Relaxed surfaces of NiPt2Hf3 (Pnma)

Miller indices refer to the conventional cell with roughly a = 6.5 Å, b = 4.2 Å, c = 15.7 Å. A slab's termination, or an adsorbate's site, needn't be the most stable one. Unless it was free, the lattice is the bulk crystal's, which may come from another functional.

A (100) slab (24 Hf, 8 Ni and 16 Pt atoms), relaxed in r2SCAN:
48
Lattice="4.2901 0 0 0 16.0001 0 0 0 27.0076" pbc="T T F"
Pt 1.073 6.264 7.648
Pt 1.073 11.473 7.672
Ni 1.073 0.87 7.781
Hf 1.073 3.531 8.402
Hf 1.073 14.159 8.492
Hf 1.073 8.844 8.577
Hf 3.218 0.818 9.183
Hf 3.218 6.257 9.218
Hf 3.218 11.395 9.276
Pt 3.218 3.636 9.999
Ni 3.218 8.847 10.109
Pt 3.218 14.264 10.088
Pt 1.073 1.856 10.647
Ni 1.073 7.304 10.633
Pt 1.073 12.504 10.738
Hf 1.073 4.677 11.425
Hf 1.073 9.854 11.511
Hf 1.073 15.274 11.579
Hf 3.218 7.215 12.305
Hf 3.218 1.791 12.392
Hf 3.218 12.604 12.476
Pt 3.218 4.438 13.149
Pt 3.218 9.766 13.225
Ni 3.218 15.224 13.241
Ni 1.073 0.776 13.767
Pt 1.073 6.234 13.783
Pt 1.073 11.562 13.859
Hf 1.073 3.396 14.532
Hf 1.073 14.209 14.616
Hf 1.073 8.785 14.702
Hf 3.218 0.726 15.428
Hf 3.218 6.146 15.497
Hf 3.218 11.323 15.582
Pt 3.218 3.496 16.27
Ni 3.218 8.696 16.374
Pt 3.218 14.144 16.36
Pt 1.073 1.736 16.92
Ni 1.073 7.154 16.899
Pt 1.073 12.364 17.009
Hf 1.073 4.605 17.732
Hf 1.073 9.743 17.79
Hf 1.073 15.182 17.824
Hf 3.218 7.156 18.43
Hf 3.218 1.841 18.516
Hf 3.218 12.469 18.606
Ni 3.218 15.13 19.226
Pt 3.218 4.527 19.336
Pt 3.218 9.736 19.36

A (101) slab (24 Hf, 8 Ni and 16 Pt atoms), relaxed in r2SCAN:
48
Lattice="4.2901 0 0 0 17.1708 0 0 0 25.7952" pbc="T T F"
Pt 3.218 13.245 7.706
Hf 3.218 10.205 7.933
Pt 1.073 4.703 8.036
Pt 3.218 2.757 8.069
Hf 1.073 7.364 8.182
Hf 3.218 0.121 8.374
Pt 1.073 11.593 8.564
Hf 1.073 14.556 8.569
Ni 3.218 8.072 9.473
Hf 3.218 5.274 9.595
Hf 1.073 2.375 9.671
Ni 1.073 16.877 9.796
Ni 3.218 15.3 10.044
Hf 3.218 12.563 10.252
Hf 1.073 9.577 10.354
Ni 1.073 6.878 10.593
Pt 3.218 3.208 11.341
Hf 3.218 0.308 11.515
Hf 1.073 14.805 11.684
Pt 1.073 12.063 11.878
Pt 3.218 10.164 11.972
Hf 3.218 7.422 12.112
Hf 1.073 4.696 12.187
Pt 1.073 1.732 12.473
Pt 3.218 15.439 13.322
Hf 3.218 12.475 13.608
Hf 1.073 9.749 13.684
Pt 1.073 7.007 13.823
Pt 3.218 5.107 13.917
Hf 3.218 2.366 14.111
Hf 1.073 16.862 14.28
Pt 1.073 13.963 14.454
Ni 3.218 10.293 15.202
Hf 3.218 7.594 15.442
Hf 1.073 4.608 15.543
Ni 1.073 1.871 15.751
Ni 3.218 0.294 15.999
Hf 3.218 14.795 16.124
Hf 1.073 11.897 16.2
Ni 1.073 9.099 16.322
Hf 3.218 2.615 17.226
Pt 3.218 5.577 17.231
Hf 1.073 17.049 17.421
Hf 3.218 9.806 17.613
Pt 1.073 14.414 17.726
Pt 3.218 12.468 17.759
Hf 1.073 6.966 17.863
Pt 1.073 3.926 18.09

A (103) slab (36 Hf, 12 Ni and 24 Pt atoms), relaxed in r2SCAN:
72
Lattice="4.2901 0 0 0 24.6069 0 0 0 26.9979" pbc="T T F"
Hf 1.073 15.504 7.83
Hf 1.073 7.687 7.885
Hf 1.073 24.028 7.887
Pt 3.218 16.955 8.47
Pt 3.218 9.107 8.588
Ni 3.218 0.674 8.729
Hf 1.073 18.718 8.666
Hf 1.073 2.414 8.811
Hf 1.073 10.837 8.805
Pt 1.073 21.624 8.951
Pt 1.073 5.342 9.067
Ni 1.073 13.403 9.249
Pt 3.218 3.71 9.822
Ni 3.218 11.991 9.837
Pt 3.218 19.975 9.757
Hf 3.218 22.919 10.016
Ni 1.073 0.209 10.191
Hf 3.218 14.614 10.171
Hf 3.218 6.569 10.273
Pt 1.073 16.463 10.295
Pt 1.073 8.452 10.378
Hf 3.218 1.44 11.247
Hf 3.218 9.852 11.37
Hf 3.218 17.795 11.38
Hf 1.073 20.408 11.539
Hf 1.073 12.409 11.649
Hf 1.073 4.235 11.658
Pt 3.218 21.9 12.519
Hf 1.073 23.649 12.619
Pt 3.218 13.791 12.741
Ni 3.218 5.539 12.761
Hf 1.073 7.225 12.848
Pt 1.073 1.887 12.942
Hf 1.073 15.544 12.868
Ni 1.073 18.178 13.048
Pt 1.073 10.119 13.103
Pt 3.218 0.285 13.895
Ni 3.218 16.832 13.95
Pt 3.218 8.517 14.056
Hf 3.218 19.466 14.13
Hf 3.218 3.178 14.15
Ni 1.073 4.864 14.237
Pt 1.073 21.22 14.256
Hf 3.218 11.362 14.378
Pt 1.073 13.11 14.479
Hf 3.218 6.169 15.34
Hf 3.218 22.602 15.349
Hf 3.218 14.603 15.459
Hf 1.073 0.552 15.628
Hf 1.073 17.215 15.618
Hf 1.073 8.964 15.751
Pt 3.218 1.952 16.62
Hf 1.073 3.835 16.725
Pt 3.218 18.548 16.703
Ni 3.218 10.194 16.807
Hf 1.073 20.396 16.827
Hf 1.073 12.091 16.982
Pt 1.073 6.694 17.176
Pt 1.073 15.035 17.241
Ni 1.073 23.02 17.16
Ni 3.218 21.607 17.749
Pt 3.218 5.062 17.931
Pt 3.218 13.387 18.047
Hf 3.218 7.99 18.187
Hf 3.218 24.173 18.193
Ni 1.073 9.729 18.269
Hf 3.218 16.293 18.332
Pt 1.073 1.296 18.409
Pt 1.073 18.056 18.528
Hf 3.218 2.717 19.113
Hf 3.218 10.983 19.111
Hf 3.218 19.506 19.168

A (110) slab (36 Hf, 12 Ni and 24 Pt atoms), relaxed in r2SCAN:
72
Lattice="7.5656 0 0 0 16.0001 0 0 0 25.3427" pbc="T T F"
Pt 7.072 4.428 7.821
Pt 6.996 9.829 7.804
Ni 6.911 15.228 7.929
Hf 0.035 1.854 8.166
Hf 7.493 12.722 8.174
Hf 0.127 7.313 8.262
Hf 4.553 8.769 8.558
Hf 4.695 3.383 8.664
Hf 4.599 14.255 8.67
Pt 5.154 11.619 8.912
Pt 5.289 6.262 8.987
Ni 5.363 0.856 9.16
Pt 2.062 3.394 9.154
Pt 1.966 14.198 9.19
Ni 1.978 8.705 9.321
Hf 2.683 6.115 9.707
Hf 2.613 11.384 9.661
Hf 2.794 0.778 9.792
Hf 7.161 15.213 10.332
Hf 7.337 4.642 10.361
Hf 7.228 9.83 10.354
Pt 0.363 1.766 10.785
Ni 0.405 7.198 10.81
Pt 0.376 12.425 10.786
Pt 4.561 9.769 10.999
Pt 4.683 4.437 11.103
Ni 4.579 15.215 11.068
Hf 5.335 7.221 11.547
Hf 5.253 12.621 11.451
Hf 5.283 1.821 11.572
Hf 2.335 3.334 11.987
Hf 2.189 8.747 11.953
Hf 2.314 14.181 11.981
Pt 2.878 6.178 12.406
Pt 2.883 11.547 12.404
Ni 2.962 0.764 12.474
Pt 7.249 3.547 12.939
Ni 7.17 8.765 12.869
Pt 7.254 14.178 12.936
Hf 0.378 0.747 13.39
Hf 0.253 6.181 13.361
Hf 0.231 11.334 13.356
Hf 4.849 9.821 13.771
Hf 4.797 15.221 13.796
Hf 4.879 4.621 13.892
Pt 5.449 12.437 14.24
Pt 5.571 1.769 14.344
Ni 5.553 7.215 14.275
Ni 2.162 15.198 14.533
Pt 2.191 4.425 14.556
Pt 2.203 9.766 14.557
Hf 2.904 1.829 14.989
Hf 2.971 7.213 15.01
Hf 2.795 12.642 14.982
Hf 7.338 8.778 15.551
Hf 7.449 14.115 15.636
Hf 7.519 3.384 15.682
Ni 0.589 0.705 16.021
Pt 0.601 6.198 16.153
Ni 4.769 8.856 16.183
Pt 0.504 11.394 16.189
Pt 4.978 3.619 16.431
Pt 4.843 14.262 16.356
Hf 5.533 6.255 16.673
Hf 5.437 11.383 16.678
Hf 5.579 0.769 16.785
Hf 2.44 15.313 17.081
Hf 2.639 4.722 17.168
Hf 2.532 9.854 17.177
Ni 3.221 7.228 17.414
Pt 3.136 1.829 17.538
Pt 3.06 12.428 17.522
